Relaxed structures from a DFT study of interstitial H near the interface of amorphous Al2O3 on amorphous InGaZnO4

They can include metastable forms and reference structures, such as a clean host or a free molecule. Learned potentials proposed many of the starting structures, and made any amorphous part.

A periodic cell (Al52Ga20HIn20O158Zn20, charge -1), relaxed in r2SCAN:
271
Lattice="11 0 0 0 11 0 0 0 25.6374" pbc="T T T"
O 7.587 9.493 0.195
O 0.295 9.925 0.219
Ga 8.296 3.772 0.315
In 2.568 3.953 0.499
O 5.7 7.186 0.63
Zn 6.997 0.27 0.716
Zn 3.571 0.545 0.699
In 9.421 9.097 1.046
Ga 5.692 5.301 1.074
O 8.962 5.351 1.081
In 3.575 7.521 1.085
O 1.392 7.728 1.122
O 5.849 3.234 1.16
In 10.951 6.152 1.184
O 3.838 5.393 1.297
O 3.086 2.209 1.643
O 9.088 2.677 1.591
O 3.342 9.814 1.593
O 0.405 0.974 1.731
Zn 10.991 2.899 1.653
Zn 1.464 9.646 1.846
O 0.947 4.479 2.163
O 5.815 0.302 2.335
O 8.774 10.637 2.407
O 9.641 7.557 2.525
Ga 5.784 2.133 2.57
O 6.388 5.548 2.848
Zn 8.441 5.831 2.959
Ga 10.351 0.309 3.075
O 4.28 7.694 3.09
Ga 2.827 2.034 3.442
Zn 8.852 2.889 3.503
O 0.381 9.735 3.486
In 4.257 9.88 3.503
O 1.039 6.721 3.687
O 7.153 2.115 3.808
O 4.578 2.701 3.883
Zn 4.97 4.714 3.972
Ga 1.319 4.878 3.974
Ga 10.719 7.983 3.98
In 7.362 10.933 4.112
O 2.893 0.371 4.171
O 9.387 4.564 4.23
O 1.591 3.011 4.335
Zn 2.858 7.126 4.287
In 6.03 7.32 4.292
O 6.025 9.383 4.438
O 10.086 1.478 4.464
O 3.188 5.194 4.581
O 7.937 6.882 4.978
Zn 1.576 10.187 5.037
O 2.948 8.844 5.136
O 8.757 10.063 5.443
Ga 5.7 2.445 5.489
O 6.159 4.25 5.524
Zn 0.113 2.967 5.651
O 10.66 8.142 5.783
O 6.513 0.88 5.894
O 0.839 4.928 5.903
In 8.309 4.972 5.956
O 5.042 6.83 6.124
In 2.777 4.115 6.437
In 9.763 0.551 6.459
O 4.114 2.384 6.587
In 8.642 8.244 6.575
Zn 0.267 6.544 6.76
O 0.836 10.765 6.75
Zn 2.704 0.939 7.043
O 9.699 2.661 7.006
In 3.866 8.297 6.951
O 1.485 2.558 7.177
Zn 5.676 5.394 7.324
O 4.136 10.41 7.331
O 9.384 6.311 7.391
O 1.743 7.669 7.629
In 6.326 10.834 7.644
O 7.412 4.418 7.783
O 6.999 8.835 7.792
Ga 0.803 9.283 7.897
O 8.401 0.426 8.102
O 4.026 4.529 8.133
In 8.068 2.552 8.506
Ga 4.378 2.665 8.528
O 6.043 1.84 8.616
O 10.103 9.04 8.63
In 0.194 3.093 8.759
Zn 8.496 5.527 9.012
O 3.253 1.18 9.106
O 4.157 8.335 9.088
O 5.954 6.116 9.243
Ga 3.833 10.242 9.225
O 1.921 9.777 9.377
O 10.805 1.214 9.631
Zn 2.26 7.574 9.587
In 6.292 8.152 9.645
O 9.409 3.839 9.657
Zn 1.52 0.58 9.987
O 1.694 3.848 10.006
O 5.594 10.408 9.971
In 9.269 10.876 9.956
Ga 4.658 5.183 10.132
Ga 10.001 7.882 10.136
O 8.326 7.053 10.253
O 4.546 3.317 10.385
O 0.517 6.906 10.399
Zn 6.056 1.365 10.563
O 8.013 1.51 10.577
O 3.239 6.333 10.746
Ga 2.872 2.938 11.172
O 9.793 9.354 11.307
In 1.186 5.266 11.573
O 2.145 1.316 11.688
In 9.22 2.807 11.672
Zn 7.597 6.198 11.939
H 2.925 10.876 11.929
O 5.498 5.696 11.977
Ga 4.356 7.15 12.027
O 5.774 8.389 12.026
O 3.259 9.939 11.972
Zn 5.222 10.301 12.246
O 5.219 1.232 12.284
O 10.986 3.609 12.266
O 8.16 4.467 12.429
O 2.822 4.159 12.533
O 10.094 1.05 12.795
Ga 0.902 1.269 13.056
Ga 9.795 8.921 13.089
O 8.294 7.719 13.201
Zn 4.386 4.66 13.406
O 3.3 7.518 13.426
O 0.563 8.277 13.428
Ga 2.275 9.166 13.387
O 0.586 5.592 13.619
Ga 5.969 1.966 13.74
O 7.804 2.138 13.847
Ga 6.697 8.396 13.79
Al 0.07 3.973 14.046
O 1.47 10.773 13.991
O 5.905 3.773 14.099
Al 7.783 4.01 14.083
O 6.328 10.169 14.067
O 1.019 2.515 14.356
Al 0.648 6.963 14.626
O 9.488 9.894 14.597
In 9.332 1.022 14.811
O 9.467 3.809 14.863
O 7.474 5.555 15.041
O 5.736 7.59 15.236
O 3.099 9.237 15.153
O 4.137 5.693 15.265
Al 3.669 7.516 15.307
O 5.339 1.401 15.429
O 10.222 7.212 15.611
O 2.005 6.768 15.684
Al 1.936 10.444 15.709
Al 6.227 10.889 15.682
O 3.104 3.396 15.839
Al 5.828 5.66 15.812
Al 8.659 6.462 16.043
Al 1.429 2.523 16.101
O 0.697 4.268 16.114
Al 2.476 5.048 16.068
Al 9.836 8.951 16.057
O 7.862 0.261 16.26
O 2.269 1.004 16.348
Al 4.614 2.732 16.436
O 8.198 8.212 16.368
O 0.452 9.665 16.416
O 10.552 1.866 16.489
Al 9.834 3.565 16.674
O 5.736 4.095 16.799
O 5.544 9.722 16.799
Al 6.523 8.189 16.948
O 8.072 2.793 17.237
O 8.933 5.132 17.203
O 3.967 7.651 17.289
O 6.646 6.367 17.373
Al 7.283 4.313 17.628
O 2.727 10.153 17.721
Al 7.905 1.14 17.791
O 2.541 5.221 17.844
Al 4.194 9.3 17.847
O 4.297 1.933 17.962
O 1.551 2.587 18.083
Al 0.983 9.577 18.125
Al 2.638 1.054 18.18
Al 2.751 6.874 18.347
O 10.319 3.508 18.505
Al 1.165 4.315 18.625
O 1.381 7.933 18.566
O 10.2 9.091 18.615
O 6.486 0.52 18.652
Al 10.892 1.792 18.656
O 6.76 8.485 18.722
O 0.876 0.215 18.847
O 9.328 0.818 18.78
O 0.12 5.745 18.883
Al 9.465 5.035 19.223
Al 7.211 6.77 19.154
O 7.477 4.725 19.339
O 8.947 6.82 19.345
Al 10.697 7.429 19.291
Al 5.123 1.497 19.494
O 4.56 9.332 19.631
Al 9.482 10.309 19.685
Al 6.386 9.955 19.799
O 3.335 0.874 19.917
O 3.471 6.74 19.957
O 1.881 4.258 20.34
O 5.954 6.374 20.347
O 0.451 1.927 20.463
O 6.001 2.786 20.46
O 7.992 10.177 20.526
Al 0.982 0.212 20.738
Al 6.159 4.609 20.79
Al 4.859 7.754 20.753
O 2.053 9.75 20.84
O 5.571 0.334 20.886
O 9.787 4.697 20.951
O 0.114 7.466 21.014
Al 3.755 10.442 20.969
Al 2.96 5.474 21.066
O 10.445 10.395 21.11
Al 1.31 3.014 21.48
O 6.217 8.762 21.457
O 4.385 4.559 21.623
Al 6.607 1.643 21.832
Al 0.072 5.778 21.831
Al 1.664 8.177 21.782
O 3.627 8.283 22.002
O 1.849 6.293 22.165
Al 7.593 9.612 22.153
O 8.271 2.337 22.253
O 7.193 4.856 22.296
Al 8.872 4.197 22.395
O 1.022 0.471 22.547
O 2.704 2.462 22.493
O 0.471 4.001 22.647
O 3.874 10.935 22.771
Al 4.152 3.371 22.919
Al 10.616 10.252 22.894
O 6.982 0.097 23.01
O 9.068 9.081 22.997
O 5.617 2.398 23.126
O 9.785 5.944 23.089
Al 2.487 0.869 23.322
O 0.774 8.862 23.274
O 5.025 6.441 23.544
Al 4.151 7.914 23.632
Al 6.578 5.766 23.701
Al 9.281 7.465 23.77
Al 5.354 10.832 23.763
Al 8.723 1.742 23.881
O 10.009 0.544 24.187
O 9.324 3.553 24.191
O 7.577 7.173 24.181
O 5.367 9.122 24.244
Al 0.107 3.955 24.339
O 4.061 3.482 24.68
O 2.835 8.047 24.757
O 2.167 0.558 24.979
Al 5.718 2.646 25.023
Al 1.052 8.397 25.015
O 6.694 4.612 25.079
O 5.205 0.82 25.234
O 7.512 1.962 25.175
O 0.994 5.176 25.211
O 10.274 7.672 25.224
Al 6.568 8.232 25.203
O 0.592 2.592 25.34
Al 0.46 0.758 25.512

A periodic cell (Al52Ga20HIn20O158Zn20, charge -1), relaxed in r2SCAN:
271
Lattice="11 0 0 0 11 0 0 0 25.6374" pbc="T T T"
O 7.587 9.471 0.236
O 0.313 9.923 0.243
Ga 8.302 3.774 0.308
In 2.57 3.954 0.453
Zn 6.94 0.249 0.653
Zn 3.565 0.557 0.696
O 5.702 7.179 0.67
O 5.847 3.223 1.146
Ga 5.683 5.279 1.054
O 8.927 5.363 1.104
In 10.922 6.157 1.138
In 3.555 7.499 1.117
O 1.385 7.721 1.13
In 9.44 9.104 1.056
O 3.832 5.375 1.285
O 3.05 2.232 1.613
O 9.128 2.689 1.565
O 3.375 9.807 1.567
O 0.424 0.99 1.742
Zn 0.035 2.918 1.658
Zn 1.502 9.643 1.861
O 0.906 4.551 2.188
O 5.825 0.314 2.303
O 9.721 7.552 2.527
O 8.863 10.598 2.46
Ga 5.828 2.139 2.57
O 6.369 5.504 2.833
Zn 8.476 5.83 2.992
Ga 10.431 0.295 3.115
O 4.197 7.697 3.126
Ga 2.811 2.063 3.418
Zn 8.884 2.873 3.467
O 0.494 9.758 3.546
In 4.302 9.896 3.472
O 7.209 2.082 3.783
O 4.574 2.707 3.833
O 1.19 6.827 3.798
Zn 4.951 4.699 3.986
Ga 1.374 4.965 3.965
Ga 10.805 8.013 3.969
O 2.895 0.367 4.051
In 6.023 7.274 4.139
In 7.375 10.937 4.065
O 1.604 3.07 4.323
O 9.372 4.522 4.272
O 6.115 9.314 4.262
O 10.125 1.478 4.481
O 3.204 5.221 4.621
Zn 2.962 7.196 4.588
O 7.916 6.844 4.866
Zn 1.727 10.244 5.133
O 3.176 8.969 5.323
Ga 5.576 2.428 5.489
O 6.163 4.189 5.492
O 8.712 10.135 5.471
Zn 0.037 3.044 5.592
O 6.181 0.744 5.702
O 10.553 8.152 5.744
O 0.783 4.974 5.883
In 8.224 4.954 5.942
O 5.08 6.845 6.024
In 2.677 4.13 6.433
In 9.782 0.57 6.487
In 8.526 8.267 6.451
O 4.008 2.438 6.556
Zn 0.164 6.587 6.758
O 0.795 10.754 6.761
O 9.637 2.676 6.981
In 4.434 8.552 6.997
O 1.352 2.548 7.136
O 9.239 6.37 7.321
Zn 2.634 1.042 7.368
Zn 5.666 5.529 7.366
O 6.664 8.903 7.504
In 6.244 0.009 7.614
O 1.624 7.651 7.636
O 4.072 10.622 7.631
O 7.347 4.472 7.786
Ga 0.799 9.283 7.935
O 8.308 0.49 8.026
O 3.989 4.7 7.984
O 6.022 1.966 8.431
Ga 4.428 2.921 8.432
In 8.04 2.599 8.511
O 10.099 9.015 8.627
In 0.135 3.01 8.781
Zn 8.443 5.597 9.01
O 4.217 8.379 9.103
O 3.158 1.769 9.232
O 6.13 6.312 9.264
O 1.855 10.006 9.348
Zn 2.41 7.29 9.36
Ga 3.72 10.148 9.508
O 9.373 3.868 9.595
In 6.716 8.373 9.741
O 10.479 1.212 9.799
O 1.59 4.029 9.849
In 8.799 10.707 9.995
Ga 10.179 7.951 10.198
O 4.79 3.498 10.311
O 8.571 7.01 10.345
O 5.233 10.838 10.29
Zn 1.083 0.394 10.355
Ga 4.977 5.362 10.354
O 0.686 6.965 10.437
Zn 5.831 1.695 10.539
O 7.784 1.623 10.597
O 3.383 6.349 10.713
Ga 2.813 2.934 10.766
O 10.077 9.453 11.35
In 9.25 2.775 11.55
In 1.306 5.309 11.579
O 2.088 1.392 11.656
O 3.364 9.347 11.807
Ga 4.275 7.542 11.913
Zn 7.697 6.257 12.015
O 5.912 8.501 11.991
O 10.976 3.693 12.14
O 5.571 5.943 12.059
Zn 5.103 10.348 12.231
O 2.921 4.058 12.287
O 8.193 4.455 12.38
O 4.938 1.434 12.546
H 3.972 1.58 12.568
O 10.116 1.192 12.885
Ga 0.965 1.289 13.11
Ga 9.866 8.943 13.098
O 8.338 7.796 13.201
Zn 4.263 4.943 13.29
Ga 2.296 9.065 13.308
O 3.315 7.282 13.456
O 0.584 8.216 13.499
O 0.737 5.515 13.712
Ga 6.703 8.458 13.749
Ga 5.881 2.207 13.948
O 7.696 2.209 13.9
Al 0.047 3.932 13.883
O 1.557 10.74 13.91
Al 7.888 4.054 14.047
O 6.252 10.241 14.023
O 5.872 4.035 14.134
O 1.079 2.599 14.366
O 9.522 9.93 14.595
Al 0.663 6.912 14.709
In 9.285 1.056 14.832
O 9.545 3.777 14.836
O 7.589 5.551 15.02
O 3.121 9.179 15.08
O 5.76 7.553 15.163
O 4.12 5.647 15.307
Al 3.696 7.46 15.292
O 5.298 1.443 15.519
Al 5.861 5.45 15.589
O 10.209 7.186 15.656
Al 1.964 10.395 15.652
Al 6.195 10.901 15.665
O 2.014 6.753 15.784
O 3.087 3.367 15.895
Al 9.841 8.943 16.042
Al 1.418 2.493 16.141
Al 2.504 5.031 16.127
Al 8.622 6.481 16.15
O 7.827 0.278 16.238
O 2.258 0.955 16.33
O 0.729 4.236 16.421
O 8.185 8.255 16.357
O 0.484 9.627 16.384
O 10.561 1.844 16.459
Al 4.564 2.733 16.558
Al 9.88 3.55 16.693
O 5.748 4.05 16.803
O 5.54 9.706 16.759
Al 6.483 8.13 16.884
O 8.081 2.775 17.224
O 8.976 5.087 17.218
O 6.766 6.317 17.307
O 4.032 7.633 17.291
Al 7.302 4.309 17.614
O 2.75 10.114 17.715
Al 7.895 1.126 17.791
O 2.633 5.189 17.898
Al 4.229 9.281 17.852
O 4.259 1.897 18.038
O 1.549 2.499 18.125
Al 0.999 9.533 18.095
Al 2.616 0.983 18.201
Al 2.792 6.861 18.336
O 10.299 3.446 18.547
Al 1.151 4.289 18.502
O 1.403 7.899 18.562
O 10.214 9.052 18.587
O 6.476 0.492 18.655
Al 10.894 1.756 18.705
O 6.718 8.444 18.682
O 9.327 0.773 18.763
O 0.875 0.154 18.857
O 0.122 5.711 18.87
Al 7.218 6.747 19.121
Al 9.474 4.998 19.216
O 7.478 4.69 19.335
O 8.951 6.795 19.323
Al 10.712 7.391 19.271
Al 5.109 1.446 19.538
O 4.569 9.308 19.642
Al 9.5 10.263 19.666
Al 6.393 9.918 19.783
O 3.316 0.8 19.961
O 3.479 6.741 19.968
O 1.86 4.233 20.305
O 5.964 6.347 20.325
O 0.443 1.867 20.493
O 6 2.754 20.471
O 8.004 10.119 20.501
Al 0.996 0.158 20.744
Al 6.168 4.585 20.769
Al 4.873 7.721 20.752
O 2.042 9.685 20.849
O 5.593 0.297 20.908
O 9.775 4.687 20.955
Al 2.949 5.438 21.021
O 0.109 7.432 21.005
Al 3.743 10.36 20.996
O 10.444 10.356 21.108
Al 1.313 2.998 21.447
O 6.233 8.721 21.463
O 4.385 4.543 21.603
Al 6.617 1.619 21.832
Al 0.074 5.748 21.815
Al 1.659 8.129 21.778
O 3.65 8.282 22.01
O 1.857 6.261 22.149
Al 7.603 9.587 22.139
O 8.278 2.317 22.258
O 7.192 4.837 22.292
Al 8.868 4.172 22.389
O 2.7 2.44 22.482
O 1.031 0.41 22.557
O 0.47 3.971 22.632
O 3.873 10.907 22.78
Al 4.154 3.35 22.893
Al 10.622 10.22 22.891
O 7.002 0.073 23.018
O 9.07 9.063 23.003
O 5.62 2.377 23.12
O 9.806 5.923 23.104
Al 2.488 0.852 23.315
O 0.767 8.817 23.282
O 5.032 6.429 23.57
Al 4.159 7.904 23.643
Al 6.586 5.754 23.692
Al 5.36 10.81 23.749
Al 9.29 7.448 23.767
Al 8.726 1.718 23.885
O 10.018 0.528 24.199
O 9.321 3.539 24.198
O 7.587 7.153 24.197
Al 0.104 3.944 24.32
O 5.382 9.107 24.259
O 4.069 3.479 24.657
O 2.844 8.031 24.773
O 2.168 0.56 24.978
Al 5.721 2.638 25.006
Al 1.065 8.394 25.023
O 6.7 4.6 25.072
O 5.2 0.809 25.218
O 7.511 1.946 25.175
O 0.988 5.168 25.198
O 10.268 7.675 25.233
Al 6.573 8.209 25.221
O 0.601 2.596 25.341
Al 0.466 0.759 25.518

A periodic cell (Al52Ga20HIn20O158Zn20, charge +1), relaxed in r2SCAN:
271
Lattice="11 0 0 0 11 0 0 0 25.6374" pbc="T T T"
O 7.574 9.483 0.224
O 0.28 9.918 0.243
Ga 8.303 3.751 0.311
In 2.578 3.949 0.499
Zn 6.946 0.254 0.678
Zn 3.553 0.54 0.679
O 5.707 7.19 0.663
In 9.411 9.088 1.05
Ga 5.698 5.303 1.072
O 8.973 5.326 1.094
In 3.58 7.512 1.082
O 1.393 7.719 1.139
O 5.853 3.23 1.174
In 10.951 6.142 1.165
O 3.844 5.383 1.332
O 3.089 2.199 1.65
O 9.088 2.66 1.609
Zn 10.992 2.896 1.639
O 3.341 9.824 1.614
O 0.415 0.972 1.745
Zn 1.464 9.641 1.841
O 0.934 4.475 2.185
O 5.831 0.286 2.36
O 9.639 7.542 2.537
O 8.792 10.6 2.464
Ga 5.795 2.119 2.57
O 6.396 5.557 2.866
Zn 8.449 5.81 2.947
Ga 10.365 0.306 3.082
O 4.293 7.7 3.094
Ga 2.84 2.022 3.443
Zn 8.852 2.88 3.504
O 0.394 9.728 3.497
In 4.269 9.884 3.503
O 1.044 6.713 3.725
O 7.154 2.105 3.83
O 4.592 2.691 3.889
Zn 4.972 4.7 3.952
Ga 1.334 4.871 3.978
Ga 10.726 7.981 3.974
In 7.372 10.919 4.122
O 2.918 0.376 4.217
O 9.363 4.552 4.257
Zn 2.866 7.12 4.266
In 6.035 7.321 4.282
O 1.629 3.008 4.364
O 10.103 1.463 4.49
O 6.022 9.385 4.475
O 3.201 5.191 4.587
O 7.926 6.895 5.007
Zn 1.584 10.179 5.029
O 2.946 8.832 5.132
Ga 5.731 2.434 5.48
O 6.16 4.249 5.526
O 8.753 10.061 5.484
Zn 0.124 2.945 5.648
O 10.652 8.132 5.779
O 6.577 0.894 5.933
O 0.848 4.903 5.919
In 8.283 4.986 5.956
O 5.055 6.827 6.12
In 2.792 4.067 6.405
In 9.768 0.54 6.48
O 4.148 2.357 6.585
In 8.657 8.236 6.589
Zn 0.272 6.533 6.729
O 0.83 10.746 6.736
In 3.872 8.287 6.927
Zn 2.745 0.924 7.017
O 9.722 2.631 7.022
O 1.505 2.525 7.175
Zn 5.661 5.375 7.318
O 4.152 10.392 7.293
O 9.39 6.299 7.391
O 1.742 7.664 7.61
In 6.354 10.812 7.651
O 7.422 4.404 7.78
O 7.025 8.808 7.8
Ga 0.811 9.276 7.886
O 8.425 0.405 8.133
O 4.018 4.511 8.095
In 8.08 2.54 8.513
Ga 4.399 2.665 8.53
O 6.066 1.846 8.634
O 10.112 9.036 8.611
In 0.207 3.076 8.751
Zn 8.503 5.509 9.015
O 3.301 1.146 9.087
O 4.161 8.32 9.054
O 5.943 6.103 9.227
Ga 3.859 10.224 9.188
O 1.94 9.761 9.351
O 10.872 1.159 9.526
O 9.423 3.819 9.649
Zn 2.256 7.559 9.565
In 6.272 8.133 9.635
O 5.668 10.367 9.844
Zn 1.58 0.573 9.975
O 1.676 3.866 9.992
In 9.328 10.907 9.983
Ga 9.987 7.883 10.113
Ga 4.663 5.19 10.162
O 8.31 7.061 10.22
O 4.521 3.332 10.37
O 0.492 6.898 10.358
Zn 6.088 1.284 10.547
O 8.043 1.497 10.572
O 3.237 6.35 10.728
Ga 2.856 2.971 11.172
O 9.756 9.351 11.278
In 1.145 5.272 11.569
O 2.154 1.337 11.666
In 9.196 2.805 11.72
Zn 7.593 6.226 11.942
O 3.267 9.951 11.941
H 2.94 10.89 11.909
O 5.493 5.71 11.959
Ga 4.352 7.163 12.019
O 5.778 8.404 11.978
O 5.248 1.201 12.248
O 10.981 3.596 12.266
O 8.155 4.496 12.401
Zn 5.184 10.285 12.375
O 2.811 4.202 12.516
O 10.098 1.011 12.735
Ga 0.897 1.272 13.031
Ga 9.796 8.952 13.08
O 8.294 7.744 13.16
Zn 4.361 4.674 13.437
O 3.294 7.537 13.402
O 0.551 8.29 13.386
Ga 2.266 9.176 13.37
O 0.525 5.619 13.579
Ga 5.983 1.973 13.705
O 7.825 2.15 13.764
Ga 6.715 8.392 13.805
O 5.909 3.774 14.046
O 1.476 10.782 13.963
Al 0.071 3.99 14.068
Al 7.773 4.039 14.06
O 6.319 10.162 14.068
O 1.008 2.507 14.33
Al 0.624 6.979 14.602
O 9.479 9.911 14.586
In 9.334 1.038 14.792
O 9.443 3.806 14.843
O 7.462 5.588 15.007
O 3.104 9.254 15.123
O 4.138 5.71 15.243
O 5.726 7.607 15.219
Al 3.659 7.533 15.298
O 5.341 1.416 15.388
O 1.996 6.777 15.638
O 10.207 7.234 15.595
Al 1.944 10.458 15.696
Al 6.216 10.904 15.685
O 3.103 3.414 15.805
Al 5.825 5.691 15.811
O 0.689 4.283 16.026
Al 2.462 5.061 16.046
Al 8.646 6.479 16.037
Al 1.424 2.533 16.076
Al 9.829 8.972 16.063
O 7.855 0.284 16.236
O 2.275 1.023 16.324
O 8.18 8.235 16.336
Al 4.61 2.747 16.41
O 0.454 9.68 16.388
O 10.543 1.877 16.456
Al 9.804 3.563 16.663
O 5.739 4.11 16.763
O 5.534 9.732 16.794
Al 6.52 8.21 16.951
O 8.064 2.8 17.227
O 8.919 5.138 17.18
O 3.95 7.659 17.271
O 6.644 6.388 17.358
Al 7.273 4.318 17.623
O 2.723 10.165 17.69
Al 7.903 1.146 17.782
O 2.515 5.232 17.819
Al 4.183 9.307 17.844
O 4.303 1.948 17.936
O 1.542 2.603 18.055
Al 0.978 9.589 18.101
Al 2.639 1.07 18.158
Al 2.739 6.88 18.341
O 10.315 3.517 18.484
O 6.483 0.528 18.641
Al 1.167 4.32 18.639
O 1.374 7.947 18.554
O 10.186 9.1 18.575
Al 10.891 1.801 18.654
O 6.756 8.496 18.72
O 0.877 0.222 18.833
O 9.329 0.823 18.764
O 0.12 5.75 18.884
Al 9.461 5.045 19.216
Al 7.208 6.779 19.153
O 7.469 4.74 19.329
O 8.945 6.83 19.325
Al 10.695 7.439 19.279
Al 5.123 1.515 19.477
O 4.551 9.342 19.626
Al 9.476 10.31 19.668
Al 6.382 9.967 19.796
O 3.339 0.894 19.892
O 3.465 6.74 19.946
O 1.889 4.255 20.34
O 5.952 6.387 20.351
O 0.453 1.932 20.451
O 5.996 2.802 20.458
O 7.99 10.185 20.519
Al 0.976 0.212 20.727
Al 4.849 7.765 20.746
Al 6.155 4.622 20.793
O 2.064 9.763 20.846
O 5.567 0.351 20.879
O 9.778 4.708 20.945
O 0.11 7.479 21.005
Al 3.758 10.473 20.951
Al 2.957 5.482 21.068
O 10.446 10.384 21.092
Al 1.308 3.013 21.48
O 6.203 8.78 21.459
O 4.384 4.576 21.64
Al 6.602 1.657 21.825
Al 0.062 5.787 21.821
Al 1.664 8.181 21.777
O 3.617 8.252 22.008
Al 7.591 9.618 22.145
O 1.833 6.29 22.162
O 8.269 2.342 22.254
O 7.192 4.858 22.302
Al 8.875 4.196 22.392
O 1.004 0.479 22.54
O 2.699 2.463 22.502
O 0.451 3.99 22.642
O 3.869 10.936 22.764
Al 4.148 3.375 22.923
Al 10.611 10.249 22.879
O 6.985 0.104 23.013
O 9.063 9.082 22.997
O 5.614 2.401 23.132
O 9.788 5.943 23.093
Al 2.474 0.862 23.312
O 0.77 8.865 23.28
O 5.028 6.442 23.609
Al 4.147 7.912 23.638
Al 6.583 5.762 23.71
Al 5.349 10.832 23.75
Al 9.281 7.466 23.767
Al 8.712 1.728 23.875
O 10.004 0.536 24.195
O 9.322 3.545 24.207
O 7.583 7.168 24.198
Al 0.108 3.943 24.335
O 5.362 9.126 24.255
O 4.064 3.481 24.691
O 2.833 8.053 24.774
O 2.152 0.538 24.973
Al 5.719 2.649 25.023
Al 1.049 8.399 25.016
O 6.699 4.61 25.098
O 5.202 0.814 25.238
O 7.508 1.957 25.184
O 1.003 5.157 25.219
O 10.271 7.666 25.233
Al 6.56 8.224 25.205
O 0.594 2.584 25.349
Al 0.447 0.75 25.507
